Relaxed structures: Fm-3m KCl(100) on F-43m YNiSb(100)

2 cells of KCl(100) on 2 of YNiSb(100), with [010] along [001]; the film is strained by +1.1% and +1.1% in the plane and +0.0% along its normal. The learned potential PET-MAD placed the film on the substrate, for up to three pairs of terminations. DFT then relaxed up to 6 Å on each side of the interface, with the rest of the substrate held and the rest of the film rigid, and the same atoms of each slab alone.

The interface (12 Cl, 12 K, 14 Ni, 14 Sb and 14 Y atoms), relaxed in r2SCAN+rVV10:
66
Lattice="4.4633 4.4633 0 -4.4633 4.4633 0 0 0 53.76" pbc="T T F"
Ni -2.23 4.466 7.441
Sb -2.235 2.242 8.578
Y 0.083 4.466 8.623
Y 4.376 4.467 8.623
Sb -2.234 6.688 8.575
Ni 0 2.235 10.193
Ni 0 6.698 10.193
Y -2.234 2.239 11.755
Sb 0.006 4.463 11.758
Sb 4.453 4.464 11.758
Y -2.232 6.688 11.755
Ni -2.232 4.463 13.323
Ni 2.232 4.463 13.323
Y 0 0 14.901
Sb -2.232 2.232 14.901
Sb 2.232 2.232 14.901
Y 0 4.463 14.901
Ni 0 2.232 16.479
Ni 0 6.695 16.479
Sb 0 0 18.057
Y -2.232 2.232 18.057
Y 2.232 2.232 18.057
Sb 0 4.463 18.057
Ni -2.232 4.463 19.635
Ni 2.232 4.463 19.635
Y 0 0 21.213
Sb -2.232 2.232 21.213
Sb 2.232 2.232 21.213
Y 0 4.463 21.213
Ni 0 2.232 22.791
Ni 0 6.695 22.791
Y -2.223 2.232 24.352
Y 2.222 2.232 24.352
Sb -0.001 4.474 24.38
Sb -0.001 8.916 24.379
Ni -2.232 4.463 25.93
Ni 2.23 4.463 25.93
Sb -2.19 2.232 27.482
Sb 2.188 2.232 27.482
Y -0.001 4.559 27.558
Y -0.001 8.829 27.553
Ni -0.002 2.225 28.757
Cl -0.003 0.231 30.597
Cl -0.003 4.265 30.599
K -2.026 6.712 30.811
K 2.019 6.713 30.81
K -0.007 0.077 33.815
K -0.007 4.436 33.815
Cl -2.191 6.72 33.877
Cl 2.177 6.72 33.877
Cl -0.008 0.029 36.955
K -2.24 2.26 36.955
K 2.224 2.26 36.955
Cl -0.008 4.492 36.955
K -0.008 0.029 40.075
Cl -2.24 2.26 40.075
Cl 2.224 2.26 40.075
K -0.008 4.492 40.075
Cl -0.014 0.027 43.195
K -2.229 2.268 43.197
K 2.235 2.268 43.197
Cl -0.014 4.49 43.195
K -0.008 0.029 46.293
Cl -2.24 2.258 46.31
Cl 2.223 2.258 46.31
K -0.008 4.492 46.293

The strained slab of Fm-3m KCl(100) alone (12 Cl and 12 K atoms), relaxed in r2SCAN+rVV10:
24
Lattice="4.4633 4.4633 0 -4.4633 4.4633 0 0 0 28.8" pbc="T T F"
Cl -0.013 0.051 6.61
K -2.236 2.282 6.636
K 2.213 2.286 6.628
Cl -0.012 4.514 6.611
K -0.007 0.042 9.711
Cl -2.239 2.276 9.716
Cl 2.217 2.279 9.713
K -0.01 4.522 9.71
Cl -0.011 0.04 12.834
K -2.243 2.272 12.834
K 2.22 2.272 12.834
Cl -0.011 4.503 12.834
K -0.011 0.04 15.954
Cl -2.243 2.272 15.954
Cl 2.22 2.272 15.954
K -0.011 4.503 15.954
Cl -0.017 0.038 19.074
K -2.232 2.28 19.076
K 2.231 2.28 19.076
Cl -0.017 4.502 19.074
K -0.011 0.04 22.172
Cl -2.244 2.269 22.19
Cl 2.22 2.269 22.19
K -0.011 4.503 22.172
